Relaxed structures from a DFT study of SiHMe3 adsorbed on bare Si(100), with buckled dimers (p(2×2))

They can include metastable forms and reference structures, such as a clean host or a free molecule. Learned potentials proposed many of the starting structures, and made any amorphous part.

A slab (C3H26Si57), relaxed in r2SCAN+rVV10 with the first 32 atoms held:
86
Lattice="10.8715 0 0 0 10.8715 0 0 0 30" pbc="T T F"
H 0.814 0.797 5.007
H 6.227 0.815 5
H 1.92 1.904 5.007
H 7.338 1.927 5
H 3.515 3.532 5.007
H 8.969 3.509 5
H 4.622 4.638 5.007
H 10.08 4.62 5
H 6.25 6.233 5.007
H 0.791 6.251 5
H 7.356 7.339 5.007
H 1.903 7.362 5
H 3.533 8.945 5
H 8.951 8.968 5.007
H 4.644 10.056 5
H 10.057 10.074 5.007
Si 0 0 5.929
Si 5.436 0 5.929
Si 2.718 2.718 5.929
Si 8.154 2.718 5.929
Si 0 5.436 5.929
Si 5.436 5.436 5.929
Si 2.718 8.154 5.929
Si 8.154 8.154 5.929
Si 4.077 1.359 7.287
Si 9.513 1.359 7.287
Si 1.359 4.077 7.287
Si 6.795 4.077 7.287
Si 4.077 6.795 7.287
Si 9.513 6.795 7.287
Si 1.359 9.513 7.287
Si 6.795 9.513 7.287
Si 8.145 0.011 8.645
Si 5.481 2.673 8.645
Si 10.825 2.764 8.641
Si 2.707 5.445 8.644
Si 8.162 5.428 8.644
Si 0.045 8.108 8.645
Si 5.389 8.201 8.64
Si 2.729 10.861 8.643
Si 1.337 1.381 9.897
Si 4.099 4.059 9.905
Si 6.77 6.82 9.9
Si 9.531 9.49 9.905
Si 6.817 1.336 10.101
Si 9.491 4.098 10.097
Si 1.382 6.773 10.101
Si 4.056 9.534 10.098
Si 0.005 -0.001 11.224
Si 2.719 2.714 11.224
Si 5.436 5.436 11.225
Si 8.154 8.153 11.226
Si 8.153 2.721 11.505
Si 10.868 5.436 11.505
Si 2.729 8.146 11.506
Si 5.444 10.861 11.507
Si 6.648 4.1 12.736
Si 9.489 6.941 12.737
Si 9.662 1.357 12.752
Si 4.086 1.503 12.754
Si 1.36 3.928 12.751
Si 4.249 6.806 12.77
Si 6.784 9.341 12.77
Si 1.215 9.504 12.754
Si 2.033 0.685 13.487
Si 3.42 4.751 13.47
Si 8.839 10.168 13.471
Si 7.523 6.066 13.685
Si 0.46 2.258 14.197
Si 4.988 3.18 14.18
Si 10.411 8.6 14.181
Si 5.872 7.717 14.278
H 8.081 5.506 15.175
H 8.682 2.71 15.841
H 10.869 4.907 15.873
H 7.076 3.042 16.523
C 8.145 3.23 16.638
Si 8.528 5.04 16.618
H 10.516 6.508 16.554
C 10.335 5.438 16.665
H 8.476 2.8 17.589
H 10.755 5.108 17.62
H 6.411 5.881 17.559
H 7.653 7.137 17.574
C 7.471 6.073 17.733
H 7.693 5.84 18.779

A slab (C3H26Si57), relaxed in r2SCAN+rVV10 with the first 32 atoms held:
86
Lattice="10.8715 0 0 0 10.8715 0 0 0 30" pbc="T T F"
H 0.814 0.797 5.007
H 6.227 0.815 5
H 1.92 1.904 5.007
H 7.338 1.927 5
H 3.515 3.532 5.007
H 8.969 3.509 5
H 4.622 4.638 5.007
H 10.08 4.62 5
H 6.25 6.233 5.007
H 0.791 6.251 5
H 7.356 7.339 5.007
H 1.903 7.362 5
H 3.533 8.945 5
H 8.951 8.968 5.007
H 4.644 10.056 5
H 10.057 10.074 5.007
Si 0 0 5.929
Si 5.436 0 5.929
Si 2.718 2.718 5.929
Si 8.154 2.718 5.929
Si 0 5.436 5.929
Si 5.436 5.436 5.929
Si 2.718 8.154 5.929
Si 8.154 8.154 5.929
Si 4.077 1.359 7.287
Si 9.513 1.359 7.287
Si 1.359 4.077 7.287
Si 6.795 4.077 7.287
Si 4.077 6.795 7.287
Si 9.513 6.795 7.287
Si 1.359 9.513 7.287
Si 6.795 9.513 7.287
Si 8.143 0.011 8.643
Si 5.483 2.671 8.64
Si 10.827 2.764 8.645
Si 2.71 5.444 8.644
Si 8.165 5.427 8.645
Si 0.047 8.107 8.641
Si 5.391 8.199 8.645
Si 2.727 10.861 8.644
Si 1.341 1.381 9.905
Si 4.102 4.052 9.899
Si 6.773 6.813 9.905
Si 9.534 9.491 9.897
Si 6.816 1.338 10.098
Si 9.49 4.099 10.101
Si 1.381 6.774 10.097
Si 4.055 9.536 10.101
Si 10.867 0.001 11.224
Si 2.717 2.719 11.225
Si 5.435 5.437 11.225
Si 8.153 8.159 11.225
Si 5.428 0.011 11.506
Si 8.143 2.726 11.507
Si 0.003 5.436 11.505
Si 2.719 8.151 11.505
Si 1.382 3.931 12.735
Si 4.223 6.772 12.736
Si 9.657 1.368 12.754
Si 4.088 1.532 12.769
Si 6.623 4.066 12.77
Si 9.511 6.944 12.752
Si 6.786 9.369 12.754
Si 1.21 9.514 12.752
Si 2.033 0.703 13.471
Si 7.451 6.122 13.471
Si 8.839 10.187 13.488
Si 3.348 4.806 13.684
Si 0.462 2.271 14.18
Si 5.882 7.693 14.181
Si 10.412 8.614 14.198
Si 4.999 3.156 14.277
H 2.782 5.37 15.17
H 10.867 5.962 15.878
H 2.182 8.153 15.895
H 0.341 4.35 16.54
H 3.796 7.801 16.548
Si 2.336 5.807 16.622
C 0.527 5.418 16.663
C 2.728 7.615 16.674
H 3.199 3.688 17.539
H 4.448 4.938 17.548
H 0.11 5.738 17.623
H 2.413 8.026 17.638
C 3.387 4.748 17.718
H 3.164 4.962 18.768

A slab (C3H26Si57), relaxed in r2SCAN+rVV10 with the first 32 atoms held:
86
Lattice="10.8715 0 0 0 10.8715 0 0 0 30" pbc="T T F"
H 0.814 0.797 5.007
H 6.227 0.815 5
H 1.92 1.904 5.007
H 7.338 1.927 5
H 3.515 3.532 5.007
H 8.969 3.509 5
H 4.622 4.638 5.007
H 10.08 4.62 5
H 6.25 6.233 5.007
H 0.791 6.251 5
H 7.356 7.339 5.007
H 1.903 7.362 5
H 3.533 8.945 5
H 8.951 8.968 5.007
H 4.644 10.056 5
H 10.057 10.074 5.007
Si 0 0 5.929
Si 5.436 0 5.929
Si 2.718 2.718 5.929
Si 8.154 2.718 5.929
Si 0 5.436 5.929
Si 5.436 5.436 5.929
Si 2.718 8.154 5.929
Si 8.154 8.154 5.929
Si 4.077 1.359 7.287
Si 9.513 1.359 7.287
Si 1.359 4.077 7.287
Si 6.795 4.077 7.287
Si 4.077 6.795 7.287
Si 9.513 6.795 7.287
Si 1.359 9.513 7.287
Si 6.795 9.513 7.287
Si 8.143 0.011 8.643
Si 5.483 2.671 8.64
Si 10.827 2.763 8.645
Si 2.71 5.444 8.644
Si 8.165 5.426 8.644
Si 0.047 8.107 8.641
Si 5.391 8.199 8.645
Si 2.727 10.861 8.645
Si 1.341 1.382 9.905
Si 4.103 4.052 9.9
Si 6.773 6.813 9.904
Si 9.535 9.492 9.897
Si 6.816 1.338 10.098
Si 9.491 4.099 10.101
Si 1.381 6.774 10.097
Si 4.056 9.536 10.101
Si 10.868 0.001 11.225
Si 2.718 2.719 11.226
Si 5.436 5.437 11.225
Si 8.154 8.158 11.224
Si 5.428 0.011 11.507
Si 8.144 2.726 11.507
Si 0.004 5.435 11.505
Si 2.719 8.151 11.505
Si 1.384 3.932 12.738
Si 4.225 6.772 12.736
Si 9.658 1.369 12.755
Si 4.088 1.531 12.77
Si 6.623 4.066 12.77
Si 9.512 6.944 12.751
Si 6.788 9.369 12.753
Si 1.211 9.514 12.752
Si 2.033 0.703 13.472
Si 7.452 6.121 13.47
Si 8.84 10.187 13.488
Si 3.35 4.807 13.685
Si 0.462 2.272 14.182
Si 5.885 7.693 14.18
Si 10.412 8.613 14.197
Si 5 3.155 14.278
H 2.793 5.37 15.176
H 0.011 5.968 15.901
H 2.192 8.165 15.854
H 3.805 7.835 16.519
H 0.371 4.363 16.568
Si 2.358 5.833 16.623
C 2.738 7.644 16.644
C 0.553 5.433 16.684
H 4.484 4.994 17.544
H 3.245 3.736 17.571
H 0.142 5.755 17.646
H 2.416 8.07 17.599
C 3.426 4.8 17.729
H 3.213 5.033 18.776

A slab (C3H26Si57), relaxed in r2SCAN+rVV10 with the first 32 atoms held:
86
Lattice="10.8715 0 0 0 10.8715 0 0 0 30" pbc="T T F"
H 0.814 0.797 5.007
H 6.227 0.815 5
H 1.92 1.904 5.007
H 7.338 1.927 5
H 3.515 3.532 5.007
H 8.969 3.509 5
H 4.622 4.638 5.007
H 10.08 4.62 5
H 6.25 6.233 5.007
H 0.791 6.251 5
H 7.356 7.339 5.007
H 1.903 7.362 5
H 3.533 8.945 5
H 8.951 8.968 5.007
H 4.644 10.056 5
H 10.057 10.074 5.007
Si 0 0 5.929
Si 5.436 0 5.929
Si 2.718 2.718 5.929
Si 8.154 2.718 5.929
Si 0 5.436 5.929
Si 5.436 5.436 5.929
Si 2.718 8.154 5.929
Si 8.154 8.154 5.929
Si 4.077 1.359 7.287
Si 9.513 1.359 7.287
Si 1.359 4.077 7.287
Si 6.795 4.077 7.287
Si 4.077 6.795 7.287
Si 9.513 6.795 7.287
Si 1.359 9.513 7.287
Si 6.795 9.513 7.287
Si 8.146 0.008 8.646
Si 5.484 2.671 8.642
Si 10.826 2.765 8.642
Si 2.706 5.446 8.643
Si 8.162 5.428 8.645
Si 0.046 8.107 8.643
Si 5.389 8.203 8.641
Si 2.728 10.862 8.645
Si 1.335 1.38 9.9
Si 4.096 4.053 9.896
Si 6.769 6.821 9.899
Si 9.534 9.485 9.905
Si 6.818 1.335 10.1
Si 9.492 4.099 10.098
Si 1.382 6.774 10.101
Si 4.056 9.535 10.101
Si 2.72 2.715 11.224
Si 5.428 5.437 11.216
Si 8.152 8.151 11.234
Si 0.002 10.868 11.228
Si 8.155 2.719 11.504
Si 10.87 5.439 11.508
Si 2.723 8.152 11.509
Si 5.443 10.866 11.511
Si 6.642 4.091 12.731
Si 9.662 1.357 12.757
Si 4.087 1.509 12.757
Si 1.365 3.933 12.752
Si 4.242 6.805 12.764
Si 9.51 6.946 12.762
Si 6.793 9.353 12.774
Si 1.209 9.506 12.762
Si 2.032 0.69 13.488
Si 3.424 4.748 13.483
Si 7.472 6.118 13.546
Si 8.849 10.172 13.504
Si 0.461 2.266 14.194
Si 4.998 3.176 14.197
Si 10.426 8.597 14.221
Si 5.876 7.713 14.254
H 9.05 4.494 15.275
H 7.359 4.796 15.794
H 8.864 1.51 15.947
C 8.407 4.766 16.118
H 7.138 1.788 16.242
H 8.699 5.752 16.486
C 8.126 1.775 16.71
H 0.136 3.208 17.382
H 8.131 0.987 17.467
Si 8.55 3.438 17.452
C 10.276 3.441 18.16
H 7.567 3.769 18.521
H 10.531 4.413 18.586
H 10.378 2.692 18.949
